Relaxed crystal structures

Sc7MoN8 (Cmmm), relaxed in PBEsol:
{"group": "Cmmm", "cell": {"a": 12.532, "b": 6.253, "c": 4.415}, "sites": [["Mo", "2a", 0, 0, 0], ["Sc", "2b", 0.5, 0, 0], ["Sc", "4g", 0.2515, 0, 0], ["Sc", "8q", 0.1243, 0.2475, 0.5], ["N", "2d", 0, 0, 0.5], ["N", "2c", 0.5, 0, 0.5], ["N", "4h", 0.2488, 0, 0.5], ["N", "8p", 0.1231, 0.2458, 0]]}

Sc10MoN11 (C2/m), relaxed in PBEsol:
{"group": "C2/m", "cell": {"a": 15.991, "b": 4.429, "c": 7.012, "beta": 105.22}, "sites": [["Mo", "2a", 0, 0, 0], ["Sc", "4i", 0.0906, 0, 0.4559], ["Sc", "4i", 0.1814, 0, 0.9091], ["Sc", "4i", 0.2717, 0, 0.3626], ["Sc", "4i", 0.3646, 0, 0.8185], ["Sc", "4i", 0.4549, 0, 0.2709], ["N", "2b", 0, 0.5, 0], ["N", "4i", 0.0447, 0, 0.7327], ["N", "4i", 0.1337, 0, 0.1791], ["N", "4i", 0.2272, 0, 0.6365], ["N", "4i", 0.319, 0, 0.0906], ["N", "4i", 0.4096, 0, 0.5473]]}

Sc7MoN8 (P4/mmm), relaxed in PBEsol:
{"group": "P4/mmm", "cell": {"a": 6.263, "c": 4.411}, "sites": [["Mo", "1a", 0, 0, 0], ["Sc", "1c", 0.5, 0.5, 0], ["Sc", "2f", 0, 0.5, 0], ["Sc", "4k", 0.2491, 0.2491, 0.5], ["N", "1b", 0, 0, 0.5], ["N", "1d", 0.5, 0.5, 0.5], ["N", "2e", 0, 0.5, 0.5], ["N", "4j", 0.2465, 0.2465, 0]]}
